Relaxed structures from a DFT study of AlCl3 adsorbed on fluorinated bixbyite In2O3(111), with 10.1 F per nm²

They can include metastable forms and reference structures, such as a clean host or a free molecule. Learned potentials proposed many of the starting structures, and made any amorphous part.

A slab (F18In48O63), relaxed in r2SCAN+rVV10 with the first 40 atoms held:
129
Lattice="14.3236 0 0 -7.1618 12.4046 0 0 0 26" pbc="T T F"
O -0.072 6.263 5
O 1.769 9.211 5
O -1.705 9.331 5
O 3.417 6.011 5.369
O -3.668 6.436 5.37
O 0.243 12.359 5.369
O 10.505 0.03 5.508
O 8.788 2.981 5.468
O 1.933 3.287 5.507
O 5.347 3.3 5.468
O 7.343 6.12 5.468
O 9.039 9.083 5.508
In -0.003 8.268 5.784
In 6.966 1.944 5.857
In 9.152 5.06 5.857
In 5.36 5.396 5.857
In -1.804 5.543 5.966
In 3.259 8.071 5.965
In -1.462 11.191 5.966
In 10.611 2.016 6.104
In 3.6 2.203 6.105
In 1.517 5.307 6.093
In 7.268 8.181 6.105
In -3.327 8.433 6.094
In 1.802 11.065 6.093
In 0.326 2.225 6.333
In -5.4 11.005 6.333
In 5.066 11.575 6.333
O 1.904 0.682 6.372
O 12.775 1.308 6.37
O 6.798 10.41 6.373
O 5.116 0.781 6.595
O 11.085 4.04 6.595
O 5.277 7.579 6.595
O -0.346 4.232 6.854
O 3.665 9.989 6.854
O -3.326 10.585 6.854
O 1.596 7.308 7.069
O -1.633 7.364 7.07
O 0.03 10.133 7.069
O 7.241 2.195 7.919
O 5.431 5.051 7.935
O 8.791 5.143 7.923
O 10.558 1.81 8.214
O 3.435 2.371 8.217
O 7.462 8.171 8.237
O 1.979 11.612 8.349
O 1.904 4.916 8.358
O -3.932 8.281 8.355
O 0.318 1.997 8.507
O -5.604 11.147 8.49
O 5.314 11.677 8.468
In 5.357 1.282 8.736
In 12.588 1.348 8.788
In 10.509 4.026 8.763
In 5.611 7.085 8.809
In 6.871 10.196 8.833
In 2.059 0.842 8.87
In 7.155 4.071 8.95
In 0.012 4.187 8.989
In -3.584 10.281 8.98
In 3.563 10.325 8.975
In 8.737 1.15 9.102
In 3.769 4.298 9.121
In 8.922 6.933 9.147
In 1.761 6.995 9.117
In -2.076 7.38 9.12
In 0.254 10.485 9.141
O 5.192 9.049 9.527
O -3.224 12.32 9.499
O -1.939 3.399 9.554
O -0.283 6.327 9.588
O -1.583 9.47 9.567
O 6.85 0.111 9.673
O 3.796 6.481 9.739
O 1.824 9.059 9.727
O 10.782 5.907 9.765
O 5.469 3.09 9.895
O 8.907 3.221 9.944
O 7.074 5.885 9.978
O 12.797 0.939 10.891
O 1.838 0.857 10.999
O 7.196 10.464 10.955
O 3.74 10.786 11.046
O 0.168 4.058 11.141
O -3.819 10.153 11.144
O 9.093 0.814 11.166
O 3.274 4.163 11.192
O 8.81 7.529 11.193
F 1.686 6.505 11.317
O -2.045 7.452 11.485
O 0.173 10.574 11.524
F 5.796 7.381 11.619
In -1.576 2.952 11.686
In -1.689 9.465 11.737
In -3.609 12.229 11.699
In 0.128 0.023 11.839
In -0.374 6.176 11.783
In 5.342 9.491 11.759
In 7.147 0.218 11.869
In 3.77 6.391 11.921
In 2.003 9.582 11.916
O 5.22 1.036 12.048
In 4.917 3.067 11.954
F 7.032 3.515 12.043
In 10.515 6.444 11.962
In 10.927 0.181 12.087
In 9.127 2.886 12.069
In 7.394 5.917 12.077
In 8.774 9.363 12.18
F -2.166 4.954 12.347
O 9.245 4.924 12.407
O 3.595 8.408 12.447
F 0.231 8.193 12.532
O 11.048 2.208 12.619
In 1.694 3.756 12.559
F 5.339 5.109 12.646
F 0.118 2.056 12.925
F -2.167 11.011 13.01
F -5.409 11.433 13.002
F 5.573 11.675 12.978
F -4.038 8.248 13.246
F 6.931 9.273 13.193
F 2.403 11.294 13.221
F 7.93 1.523 13.337
F 3.167 2.471 13.258
F 0.274 5.113 13.474
F 2.825 5.343 13.484
F 7.5 6.705 13.868

A slab (AlCl3F18In48O63), relaxed in r2SCAN+rVV10 with the first 40 atoms held:
133
Lattice="14.3236 0 0 -7.1618 12.4046 0 0 0 30" pbc="T T F"
O -0.072 6.263 5
O 1.769 9.211 5
O -1.705 9.331 5
O 3.417 6.011 5.369
O -3.668 6.436 5.37
O 0.243 12.359 5.369
O 10.505 0.03 5.508
O 8.788 2.981 5.468
O 1.933 3.287 5.507
O 5.347 3.3 5.468
O 7.343 6.12 5.468
O 9.039 9.083 5.508
In -0.003 8.268 5.784
In 6.966 1.944 5.857
In 9.152 5.06 5.857
In 5.36 5.396 5.857
In -1.804 5.543 5.966
In 3.259 8.071 5.965
In -1.462 11.191 5.966
In 10.611 2.016 6.104
In 3.6 2.203 6.105
In 1.517 5.307 6.093
In 7.268 8.181 6.105
In -3.327 8.433 6.094
In 1.802 11.065 6.093
In 0.326 2.225 6.333
In -5.4 11.005 6.333
In 5.066 11.575 6.333
O 1.904 0.682 6.372
O 12.775 1.308 6.37
O 6.798 10.41 6.373
O 5.116 0.781 6.595
O 11.085 4.04 6.595
O 5.277 7.579 6.595
O -0.346 4.232 6.854
O 3.665 9.989 6.854
O -3.326 10.585 6.854
O 1.596 7.308 7.069
O -1.633 7.364 7.07
O 0.03 10.133 7.069
O 7.245 2.192 7.935
O 5.431 5.041 7.94
O 8.799 5.125 7.921
O 10.537 1.808 8.228
O 3.447 2.375 8.22
O 7.463 8.178 8.228
O -3.925 8.274 8.341
O 1.918 4.907 8.37
O 1.976 11.631 8.387
O 0.31 2.001 8.499
O -5.615 11.132 8.479
O 5.31 11.679 8.461
In 2.053 0.833 8.832
In 5.351 1.294 8.762
In 12.578 1.349 8.777
In 10.513 4.025 8.753
In 5.614 7.083 8.803
In 6.86 10.195 8.826
In 7.146 4.07 8.96
In 0.021 4.186 8.987
In -3.59 10.278 8.965
In 3.556 10.323 8.968
In 8.929 6.932 9.114
In 1.777 6.983 9.12
In -2.064 7.386 9.115
In 0.259 10.481 9.147
In 8.729 1.158 9.185
In 3.787 4.277 9.162
O -1.936 3.405 9.544
O 5.179 9.051 9.509
O -3.246 12.312 9.464
O -0.273 6.331 9.592
O -1.588 9.474 9.559
O 6.853 0.115 9.682
O 3.809 6.457 9.744
O 1.827 9.043 9.722
O 10.789 5.914 9.761
O 7.115 5.913 9.946
O 5.494 3.091 9.961
O 8.922 3.224 9.966
O 1.759 0.817 10.935
O 12.742 0.928 10.876
O 7.164 10.463 10.954
O 3.711 10.806 11.026
O 0.159 4.066 11.147
O -3.848 10.133 11.115
O 3.275 4.104 11.222
O 8.819 7.578 11.16
F 1.713 6.452 11.331
O 9.006 0.863 11.37
O -2.027 7.464 11.49
O 0.181 10.57 11.505
F 5.786 7.429 11.554
In -1.568 2.95 11.668
In -1.674 9.476 11.726
In -3.72 12.194 11.678
In 0.075 0.028 11.819
In -0.36 6.179 11.781
In 5.315 9.516 11.754
In 7.028 0.23 11.866
In 3.807 6.358 11.91
In 10.532 6.469 11.931
In 2.003 9.572 11.919
O 5.08 0.941 11.964
In 10.908 0.177 12.116
In 4.885 2.978 12.061
In 9.215 2.977 12.079
In 7.422 6.115 12.05
F 7.098 2.614 12.17
F 5.535 5.029 12.246
In 8.766 9.399 12.162
F -2.175 4.964 12.35
O 9.18 5.006 12.351
O 3.599 8.383 12.421
F 0.263 8.18 12.523
O 11.082 2.216 12.621
In 1.688 3.748 12.559
F 0.054 2.028 12.908
F -2.252 10.928 13.027
F -5.452 11.441 13
F 5.557 11.638 12.973
F 2.964 2.279 13.184
F 6.939 9.196 13.169
F -4.109 8.209 13.254
F 2.549 11.197 13.279
F 0.347 5.147 13.476
F 2.989 5.26 13.495
F 7.214 6.543 13.948
F 8.661 2.807 14.24
Cl 7.207 0.149 14.432
Cl 5.474 3.22 14.663
Al 7.343 2.228 15.152
Cl 7.701 2.257 17.196

A slab (F18In48O63), relaxed in r2SCAN+rVV10 with the first 40 atoms held:
129
Lattice="14.3236 0 0 -7.1618 12.4046 0 0 0 26" pbc="T T F"
O -0.072 6.263 5
O 1.769 9.211 5
O -1.705 9.331 5
O 3.417 6.011 5.369
O -3.668 6.436 5.37
O 0.243 12.359 5.369
O 10.505 0.03 5.508
O 8.788 2.981 5.468
O 1.933 3.287 5.507
O 5.347 3.3 5.468
O 7.343 6.12 5.468
O 9.039 9.083 5.508
In -0.003 8.268 5.784
In 6.966 1.944 5.857
In 9.152 5.06 5.857
In 5.36 5.396 5.857
In -1.804 5.543 5.966
In 3.259 8.071 5.965
In -1.462 11.191 5.966
In 10.611 2.016 6.104
In 3.6 2.203 6.105
In 1.517 5.307 6.093
In 7.268 8.181 6.105
In -3.327 8.433 6.094
In 1.802 11.065 6.093
In 0.326 2.225 6.333
In -5.4 11.005 6.333
In 5.066 11.575 6.333
O 1.904 0.682 6.372
O 12.775 1.308 6.37
O 6.798 10.41 6.373
O 5.116 0.781 6.595
O 11.085 4.04 6.595
O 5.277 7.579 6.595
O -0.346 4.232 6.854
O 3.665 9.989 6.854
O -3.326 10.585 6.854
O 1.596 7.308 7.069
O -1.633 7.364 7.07
O 0.03 10.133 7.069
O 7.239 2.197 7.923
O 5.433 5.05 7.934
O 8.789 5.136 7.92
O 10.554 1.81 8.218
O 3.437 2.37 8.224
O 7.458 8.178 8.231
O -3.923 8.276 8.325
O 1.917 4.913 8.362
O 1.968 11.61 8.351
O 0.322 1.998 8.507
O -5.614 11.151 8.49
O 5.309 11.676 8.47
In 5.351 1.276 8.741
In 12.591 1.344 8.791
In 10.517 4.018 8.76
In 5.61 7.094 8.794
In 6.867 10.195 8.849
In 2.056 0.84 8.883
In 7.153 4.077 8.952
In 0.018 4.186 8.988
In -3.611 10.273 8.991
In 3.551 10.328 8.975
In 8.73 1.149 9.103
In 3.781 4.297 9.128
In 8.938 6.937 9.101
In 1.77 6.993 9.117
In -2.063 7.381 9.116
In 0.232 10.478 9.148
O 5.176 9.049 9.527
O -3.234 12.317 9.506
O -1.929 3.394 9.556
O -0.268 6.32 9.578
O -1.61 9.474 9.567
O 6.844 0.106 9.674
O 10.796 5.896 9.748
O 3.811 6.484 9.745
O 1.809 9.057 9.731
O 5.477 3.088 9.902
O 8.906 3.236 9.951
O 7.068 5.903 9.971
O 12.803 0.936 10.891
O 1.823 0.847 11.018
O 7.178 10.438 10.968
O 3.712 10.799 11.045
O 0.189 4.056 11.142
O 8.887 7.554 11.11
O 9.07 0.824 11.168
O 3.322 4.19 11.221
O -3.871 10.143 11.153
F 1.707 6.474 11.309
O -2.012 7.435 11.451
O 0.12 10.55 11.538
In -1.559 2.943 11.687
F 5.846 7.432 11.676
In -1.783 9.462 11.747
In -3.632 12.208 11.709
In -0.352 6.174 11.779
In 5.307 9.525 11.755
In 7.133 0.199 11.874
In 3.789 6.395 11.923
In 10.536 6.442 11.933
In 1.965 9.568 11.921
In -7.043 12.396 11.859
O 5.208 1.03 12.045
In 4.941 3.068 11.965
In 7.434 5.988 12.046
In 10.904 0.197 12.082
In 9.115 2.901 12.066
F 7.03 3.541 12.054
F -2.161 4.95 12.342
In 8.709 9.259 12.303
O 3.584 8.408 12.434
O 9.221 4.954 12.45
F 0.27 8.16 12.548
O 11.036 2.23 12.6
In 1.712 3.763 12.566
F 5.425 5.189 12.693
F 0.124 2.066 12.933
F -2.209 11.017 13.033
F -5.434 11.387 13.021
F 5.529 11.762 13.006
F -3.866 8.305 13.183
F 2.359 11.296 13.206
F 7.908 1.536 13.331
F 3.186 2.492 13.275
F 6.811 9.473 13.266
F 0.294 5.114 13.478
F 2.86 5.349 13.499
F 7.976 7.27 13.534
